Relaxed structures from a DFT study of W at the coincidence interface of Ru(0001) with Ti-terminated TiN(111)

They can include metastable forms and reference structures, such as a clean host or a free molecule. Learned potentials proposed many of the starting structures, and made any amorphous part.

A slab (N39Ru95Ti52W, net moment 8.2 μB), relaxed in r2SCAN with the first 42 atoms held:
187
Lattice="10.8172 0 0 -5.4086 9.368 0 0 0 33.02" pbc="T T F"
N 9.146 0.509 12.517
N 1.241 1.209 12.483
N 4.123 1.935 12.506
N 7.038 2.648 12.53
N -0.829 3.342 12.506
N 2.091 4.081 12.517
N 4.997 4.837 12.53
N -2.904 5.509 12.53
N 5.836 7.718 12.506
N -2.106 8.404 12.517
N 0.021 6.216 12.559
N 2.923 7.017 12.559
N 0.777 9.129 12.559
Ti 0.005 0.037 13.664
Ti 2.873 0.724 13.664
Ti 5.772 1.468 13.702
Ti 8.705 2.208 13.712
Ti 0.844 2.865 13.664
Ti 3.782 3.613 13.712
Ti 6.649 4.331 13.696
Ti -1.25 5.003 13.702
Ti 1.758 5.74 13.688
Ti 4.608 6.523 13.702
Ti -3.357 7.173 13.712
Ti -0.503 7.863 13.688
Ti 2.466 8.76 13.688
Ru 1.241 1.209 15.93
Ru 3.972 1.2 15.915
Ru 6.758 1.179 15.923
Ru 9.415 1.167 15.922
Ru 2.525 3.518 15.922
Ru 5.323 3.512 15.897
Ru -0.117 3.578 15.915
Ru 8.022 3.593 15.897
Ru 3.865 5.813 15.923
Ru 6.602 5.89 15.897
Ru -1.492 6.002 15.923
Ru 5.276 8.216 15.915
Ru -2.811 8.309 15.922
Ru 1.175 5.907 16.024
Ru 2.613 8.171 16.024
Ru -0.067 8.285 16.024
Ti 10.809 0.005 6.503
Ti 2.908 0.729 6.503
Ti 5.818 1.448 6.503
Ti 8.728 2.169 6.502
Ti 0.822 2.892 6.503
Ti 3.737 3.613 6.502
Ti 6.649 4.332 6.5
Ti -1.256 5.053 6.503
Ti 1.656 5.774 6.507
Ti 4.568 6.492 6.503
Ti -3.335 7.213 6.502
Ti -0.422 7.935 6.507
Ti 2.488 8.654 6.507
N 4.569 0.247 7.622
N 7.478 0.968 7.622
N -0.425 1.689 7.617
N 2.49 2.412 7.617
N 5.4 3.132 7.618
N 8.313 3.849 7.619
N 0.41 4.572 7.622
N 3.322 5.296 7.622
N 6.236 6.013 7.619
N -1.669 6.731 7.622
N 1.241 7.454 7.626
N 4.152 8.175 7.622
N -3.75 8.894 7.617
Ti 9.142 0.491 8.828
Ti 1.241 1.209 8.821
Ti 4.154 1.928 8.83
Ti 7.062 2.649 8.828
Ti -0.838 3.372 8.83
Ti 2.078 4.093 8.828
Ti 4.987 4.816 8.828
Ti -2.917 5.53 8.829
Ti -0.003 6.252 8.837
Ti 2.905 6.977 8.837
Ti 5.816 7.695 8.83
Ti -2.088 8.41 8.828
Ti 0.822 9.133 8.837
N 10.809 0.006 10.069
N 2.907 0.728 10.069
N 5.812 1.45 10.081
N 8.722 2.166 10.075
N 0.824 2.892 10.069
N 3.738 3.619 10.075
N 6.649 4.331 10.078
N -1.254 5.047 10.081
N 1.66 5.777 10.089
N 4.573 6.498 10.081
N -3.329 7.209 10.075
N -0.421 7.93 10.089
N 2.484 8.656 10.089
Ti 4.563 0.242 11.335
Ti 7.467 0.97 11.333
Ti -0.428 1.68 11.323
Ti 2.484 2.419 11.323
Ti 5.387 3.138 11.325
Ti 8.314 3.834 11.324
Ti 0.416 4.57 11.335
Ti 3.329 5.304 11.333
Ti 6.246 6.021 11.325
Ti -1.666 6.72 11.333
Ti 4.151 8.183 11.334
Ti -3.742 8.895 11.323
Ti 1.241 7.454 11.361
Ru -0.113 2.003 18.045
Ru 2.601 1.984 18.044
Ru 6.648 4.332 18.032
Ru -4.182 9.011 18.045
Ru 5.324 1.984 18.057
Ru 8.02 2.008 18.055
Ru 1.229 4.332 18.073
Ru 3.948 4.306 18.055
Ru -1.475 4.36 18.057
Ru 2.587 6.648 18.111
Ru -2.844 6.683 18.06
Ru -0.134 6.692 18.113
Ru 5.274 6.653 18.058
Ru -1.46 9.025 18.074
Ru 1.264 9.027 18.11
Ru 3.948 9.008 18.072
Ru 1.237 1.21 20.156
Ru 3.948 1.217 20.168
Ru 6.66 1.223 20.178
Ru 9.357 1.213 20.17
Ru 2.592 3.543 20.169
Ru 5.3 3.546 20.165
Ru -0.121 3.55 20.168
Ru 7.999 3.557 20.166
Ru -1.483 5.896 20.174
Ru 1.232 5.887 20.195
Ru 3.947 5.876 20.174
Ru 6.64 5.889 20.165
Ru -2.825 8.24 20.166
Ru -0.114 8.246 20.196
Ru 2.6 8.232 20.198
Ru 5.299 8.228 20.168
Ru -0.115 1.991 22.33
Ru 2.588 1.99 22.327
Ru 5.295 1.99 22.334
Ru 8.002 1.994 22.338
Ru -1.473 4.331 22.325
Ru 1.238 4.329 22.328
Ru 3.94 4.329 22.33
Ru 6.651 4.33 22.314
Ru -2.823 6.678 22.331
Ru -0.118 6.682 22.326
Ru 2.591 6.675 22.335
Ru 5.292 6.682 22.325
Ru -4.179 9.016 22.322
Ru -1.465 9.016 22.323
Ru 1.238 9.02 22.338
Ru 3.946 9.019 22.336
Ru 1.237 1.209 24.464
Ru 3.941 1.21 24.464
Ru 6.645 1.212 24.475
Ru 9.351 1.21 24.476
Ru -0.117 3.552 24.463
Ru 2.588 3.552 24.469
Ru 5.295 3.553 24.462
Ru 7.996 3.554 24.479
Ru -1.468 5.894 24.474
Ru 1.236 5.894 24.466
Ru 3.943 5.894 24.462
Ru 6.645 5.893 24.474
Ru -2.82 8.238 24.476
Ru -0.116 8.237 24.482
Ru 2.591 8.236 24.479
Ru 5.296 8.236 24.481
Ru -0.116 1.991 26.52
Ru 2.591 1.982 26.507
Ru 5.297 1.993 26.521
Ru 7.998 2.009 26.526
Ru -1.462 4.305 26.528
Ru 1.227 4.339 26.506
Ru 3.954 4.339 26.508
Ru 6.638 4.308 26.528
W -2.818 6.674 26.508
Ru -0.088 6.685 26.527
Ru 2.59 6.674 26.519
Ru 5.268 6.681 26.529
Ru -4.19 9.036 26.528
Ru -1.445 9.037 26.526
Ru 1.227 9.009 26.524
Ru 3.956 9.009 26.524

A slab (N39Ru96Ti52W, net moment 4.7 μB), relaxed in r2SCAN with the first 42 atoms held:
188
Lattice="10.8172 0 0 -5.4086 9.368 0 0 0 33.02" pbc="T T F"
N 9.146 0.509 12.517
N 1.241 1.209 12.483
N 4.123 1.935 12.506
N 7.038 2.648 12.53
N -0.829 3.342 12.506
N 2.091 4.081 12.517
N 4.997 4.837 12.53
N -2.904 5.509 12.53
N 5.836 7.718 12.506
N -2.106 8.404 12.517
N 0.021 6.216 12.559
N 2.923 7.017 12.559
N 0.777 9.129 12.559
Ti 0.005 0.037 13.664
Ti 2.873 0.724 13.664
Ti 5.772 1.468 13.702
Ti 8.705 2.208 13.712
Ti 0.844 2.865 13.664
Ti 3.782 3.613 13.712
Ti 6.649 4.331 13.696
Ti -1.25 5.003 13.702
Ti 1.758 5.74 13.688
Ti 4.608 6.523 13.702
Ti -3.357 7.173 13.712
Ti -0.503 7.863 13.688
Ti 2.466 8.76 13.688
Ru 1.241 1.209 15.93
Ru 3.972 1.2 15.915
Ru 6.758 1.179 15.923
Ru 9.415 1.167 15.922
Ru 2.525 3.518 15.922
Ru 5.323 3.512 15.897
Ru -0.117 3.578 15.915
Ru 8.022 3.593 15.897
Ru 3.865 5.813 15.923
Ru 6.602 5.89 15.897
Ru -1.492 6.002 15.923
Ru 5.276 8.216 15.915
Ru -2.811 8.309 15.922
Ru 1.175 5.907 16.024
Ru 2.613 8.171 16.024
Ru -0.067 8.285 16.024
W 0.077 6.339 4.623
Ti 10.807 0.003 6.492
Ti 2.906 0.727 6.499
Ti 5.814 1.428 6.496
Ti 8.732 2.172 6.496
Ti 0.809 2.922 6.477
Ti 3.724 3.626 6.495
Ti 6.673 4.339 6.491
Ti -1.199 5.11 6.492
Ti 1.581 5.795 6.513
Ti 4.563 6.494 6.496
Ti -3.302 7.204 6.475
Ti -0.402 7.859 6.515
Ti 2.456 8.62 6.476
N 4.558 0.274 7.617
N 7.48 0.958 7.6
N -0.425 1.688 7.6
N 2.482 2.414 7.597
N 5.401 3.132 7.593
N 8.305 3.832 7.609
N 3.351 5.295 7.617
N 6.241 6.018 7.598
N 4.149 8.176 7.603
N -3.751 8.892 7.599
N 0.401 4.571 7.667
N -1.669 6.725 7.668
N 1.24 7.451 7.684
Ti 9.135 0.486 8.813
Ti 1.241 1.214 8.808
Ti 4.147 1.947 8.823
Ti 7.052 2.636 8.819
Ti -0.852 3.361 8.828
Ti 2.09 4.092 8.826
Ti 5.006 4.812 8.82
Ti -2.924 5.517 8.825
Ti 2.923 6.972 8.836
Ti 5.821 7.692 8.816
Ti -2.093 8.426 8.826
Ti 0.817 9.148 8.838
Ti -0.005 6.249 8.915
N 10.809 0.006 10.061
N 2.903 0.734 10.064
N 5.808 1.453 10.079
N 8.718 2.159 10.07
N 0.823 2.892 10.064
N 3.742 3.623 10.073
N 6.651 4.326 10.077
N -1.26 5.04 10.089
N 1.668 5.774 10.099
N 4.581 6.498 10.077
N -3.329 7.209 10.07
N -0.425 7.938 10.099
N 2.484 8.655 10.086
Ti 4.565 0.24 11.327
Ti 7.471 0.971 11.331
Ti -0.427 1.678 11.32
Ti 2.483 2.415 11.321
Ti 5.388 3.137 11.321
Ti 8.316 3.839 11.317
Ti 0.417 4.565 11.338
Ti 3.326 5.303 11.325
Ti 6.243 6.024 11.323
Ti -1.671 6.723 11.337
Ti 4.152 8.185 11.332
Ti -3.745 8.895 11.321
Ti 1.244 7.457 11.364
Ru -0.113 2.002 18.044
Ru 2.601 1.983 18.045
Ru 6.647 4.332 18.031
Ru -4.182 9.01 18.045
Ru 5.324 1.983 18.056
Ru 8.02 2.008 18.056
Ru 1.228 4.332 18.074
Ru 3.948 4.305 18.056
Ru -1.475 4.36 18.056
Ru 2.587 6.647 18.111
Ru -2.844 6.682 18.056
Ru -0.136 6.691 18.111
Ru 5.274 6.652 18.057
Ru -1.461 9.025 18.073
Ru 1.264 9.026 18.11
Ru 3.949 9.007 18.073
Ru 1.239 1.209 20.157
Ru 3.947 1.216 20.17
Ru 6.659 1.222 20.175
Ru 9.358 1.213 20.168
Ru 2.592 3.543 20.168
Ru 5.301 3.547 20.166
Ru -0.122 3.551 20.169
Ru 7.999 3.557 20.167
Ru -1.484 5.896 20.176
Ru 1.231 5.887 20.196
Ru 3.949 5.875 20.176
Ru 6.641 5.889 20.167
Ru -2.825 8.238 20.168
Ru -0.115 8.244 20.196
Ru 2.6 8.231 20.196
Ru 5.299 8.227 20.169
Ru -0.113 1.991 22.329
Ru 2.588 1.988 22.329
Ru 5.294 1.99 22.333
Ru 8.002 1.992 22.333
Ru -1.468 4.334 22.333
Ru 1.236 4.328 22.33
Ru 3.94 4.328 22.333
Ru 6.645 4.332 22.321
Ru -2.824 6.677 22.333
Ru -0.118 6.674 22.333
Ru 2.59 6.672 22.333
Ru 5.292 6.674 22.333
Ru -4.174 9.018 22.329
Ru -1.471 9.019 22.33
Ru 1.238 9.019 22.333
Ru 3.945 9.018 22.33
Ru 1.236 1.209 24.47
Ru 3.94 1.21 24.47
Ru 6.645 1.211 24.467
Ru 9.35 1.209 24.469
Ru -0.116 3.55 24.47
Ru 2.588 3.551 24.469
Ru 5.294 3.552 24.468
Ru 7.996 3.552 24.468
Ru -1.47 5.893 24.467
Ru 1.236 5.892 24.472
Ru 3.942 5.892 24.467
Ru 6.645 5.892 24.467
Ru -2.82 8.236 24.469
Ru -0.117 8.236 24.472
Ru 2.59 8.235 24.472
Ru 5.294 8.236 24.47
Ru -0.116 1.99 26.514
Ru 2.59 1.992 26.514
Ru 5.295 1.993 26.515
Ru 7.998 1.991 26.515
Ru -1.47 4.331 26.515
Ru 1.236 4.332 26.513
Ru 3.943 4.332 26.515
Ru 6.646 4.333 26.514
Ru -2.82 6.673 26.515
Ru -0.116 6.676 26.513
Ru 2.588 6.672 26.513
Ru 5.296 6.672 26.515
Ru -4.17 9.015 26.514
Ru -1.466 9.017 26.513
Ru 1.24 9.016 26.513
Ru 3.942 9.016 26.513

A slab (N39Ru96Ti52W, net moment 6.2 μB), relaxed in r2SCAN with the first 42 atoms held:
188
Lattice="10.8172 0 0 -5.4086 9.368 0 0 0 33.02" pbc="T T F"
N 9.146 0.509 12.517
N 1.241 1.209 12.483
N 4.123 1.935 12.506
N 7.038 2.648 12.53
N -0.829 3.342 12.506
N 2.091 4.081 12.517
N 4.997 4.837 12.53
N -2.904 5.509 12.53
N 5.836 7.718 12.506
N -2.106 8.404 12.517
N 0.021 6.216 12.559
N 2.923 7.017 12.559
N 0.777 9.129 12.559
Ti 0.005 0.037 13.664
Ti 2.873 0.724 13.664
Ti 5.772 1.468 13.702
Ti 8.705 2.208 13.712
Ti 0.844 2.865 13.664
Ti 3.782 3.613 13.712
Ti 6.649 4.331 13.696
Ti -1.25 5.003 13.702
Ti 1.758 5.74 13.688
Ti 4.608 6.523 13.702
Ti -3.357 7.173 13.712
Ti -0.503 7.863 13.688
Ti 2.466 8.76 13.688
Ru 1.241 1.209 15.93
Ru 3.972 1.2 15.915
Ru 6.758 1.179 15.923
Ru 9.415 1.167 15.922
Ru 2.525 3.518 15.922
Ru 5.323 3.512 15.897
Ru -0.117 3.578 15.915
Ru 8.022 3.593 15.897
Ru 3.865 5.813 15.923
Ru 6.602 5.89 15.897
Ru -1.492 6.002 15.923
Ru 5.276 8.216 15.915
Ru -2.811 8.309 15.922
Ru 1.175 5.907 16.024
Ru 2.613 8.171 16.024
Ru -0.067 8.285 16.024
W 7.475 0.963 4.657
Ti 10.785 0.014 6.481
Ti 2.91 0.727 6.493
Ti 5.877 1.431 6.526
Ti 8.682 2.125 6.524
Ti 0.819 2.887 6.495
Ti 3.743 3.613 6.495
Ti 6.652 4.304 6.479
Ti -1.259 5.052 6.493
Ti 1.652 5.78 6.499
Ti 4.567 6.495 6.492
Ti -3.335 7.213 6.481
Ti -0.402 7.95 6.484
Ti 2.473 8.713 6.529
N 4.561 0.222 7.616
N -0.407 1.671 7.615
N 2.493 2.412 7.604
N 5.406 3.157 7.617
N 8.296 3.868 7.612
N 0.408 4.569 7.609
N 3.319 5.298 7.61
N 6.236 6.012 7.594
N -1.668 6.731 7.598
N 1.216 7.447 7.624
N 4.178 8.18 7.616
N -3.751 8.894 7.593
N 7.478 0.967 7.759
Ti 1.251 1.205 8.809
Ti 4.161 1.926 8.819
Ti -0.845 3.365 8.818
Ti 2.078 4.093 8.818
Ti 4.984 4.827 8.817
Ti -2.923 5.534 8.815
Ti -0.013 6.245 8.825
Ti 2.903 6.985 8.825
Ti 5.824 7.697 8.816
Ti -2.089 8.401 8.814
Ti 9.165 0.486 8.859
Ti 7.055 2.671 8.86
Ti 0.806 9.115 8.868
N 0.003 0.003 10.071
N 2.911 0.726 10.064
N 5.806 1.451 10.093
N 8.726 2.17 10.086
N 0.825 2.89 10.062
N 3.739 3.62 10.068
N 6.647 4.343 10.08
N -1.258 5.044 10.077
N 1.658 5.776 10.083
N 4.572 6.503 10.077
N -3.33 7.208 10.074
N -0.43 7.922 10.092
N 2.485 8.65 10.101
Ti 4.559 0.245 11.335
Ti 7.467 0.97 11.336
Ti -0.426 1.682 11.324
Ti 2.484 2.419 11.318
Ti 5.384 3.139 11.325
Ti 8.32 3.837 11.326
Ti 0.417 4.569 11.33
Ti 3.329 5.304 11.328
Ti 6.247 6.02 11.319
Ti -1.665 6.722 11.327
Ti 4.15 8.177 11.336
Ti -3.744 8.895 11.317
Ti 1.241 7.451 11.362
Ru -0.113 2.002 18.044
Ru 2.601 1.983 18.045
Ru 6.647 4.332 18.031
Ru -4.181 9.01 18.045
Ru 5.324 1.984 18.056
Ru 8.02 2.008 18.056
Ru 1.228 4.332 18.074
Ru 3.948 4.305 18.056
Ru -1.475 4.36 18.056
Ru 2.587 6.647 18.111
Ru -2.844 6.682 18.056
Ru -0.135 6.691 18.111
Ru 5.275 6.652 18.056
Ru -1.461 9.025 18.073
Ru 1.264 9.026 18.11
Ru 3.949 9.007 18.073
Ru 1.239 1.209 20.157
Ru 3.947 1.216 20.169
Ru 6.659 1.222 20.175
Ru 9.357 1.213 20.168
Ru 2.592 3.543 20.168
Ru 5.301 3.547 20.167
Ru -0.122 3.551 20.169
Ru 7.999 3.557 20.166
Ru -1.484 5.896 20.176
Ru 1.231 5.887 20.196
Ru 3.949 5.875 20.176
Ru 6.641 5.889 20.166
Ru -2.824 8.238 20.168
Ru -0.115 8.245 20.196
Ru 2.6 8.231 20.196
Ru 5.299 8.227 20.169
Ru -0.113 1.991 22.329
Ru 2.588 1.988 22.329
Ru 5.294 1.99 22.333
Ru 8.002 1.992 22.333
Ru -1.468 4.334 22.333
Ru 1.236 4.329 22.33
Ru 3.94 4.328 22.333
Ru 6.645 4.332 22.321
Ru -2.824 6.677 22.333
Ru -0.118 6.674 22.333
Ru 2.59 6.672 22.333
Ru 5.292 6.674 22.333
Ru -4.174 9.019 22.329
Ru -1.471 9.019 22.33
Ru 1.238 9.019 22.333
Ru 3.945 9.018 22.33
Ru 1.236 1.209 24.47
Ru 3.94 1.21 24.47
Ru 6.645 1.211 24.467
Ru 9.35 1.209 24.469
Ru -0.116 3.55 24.47
Ru 2.588 3.551 24.469
Ru 5.294 3.552 24.468
Ru 7.996 3.552 24.467
Ru -1.47 5.893 24.467
Ru 1.236 5.892 24.472
Ru 3.942 5.892 24.467
Ru 6.645 5.892 24.467
Ru -2.82 8.237 24.469
Ru -0.117 8.236 24.472
Ru 2.59 8.235 24.472
Ru 5.294 8.236 24.47
Ru -0.117 1.99 26.514
Ru 2.59 1.992 26.514
Ru 5.295 1.993 26.515
Ru 7.998 1.991 26.515
Ru -1.47 4.331 26.515
Ru 1.236 4.333 26.513
Ru 3.943 4.332 26.515
Ru 6.646 4.333 26.514
Ru -2.82 6.673 26.515
Ru -0.116 6.676 26.513
Ru 2.588 6.672 26.513
Ru 5.296 6.673 26.515
Ru -4.17 9.015 26.514
Ru -1.466 9.017 26.513
Ru 1.24 9.016 26.513
Ru 3.942 9.016 26.513
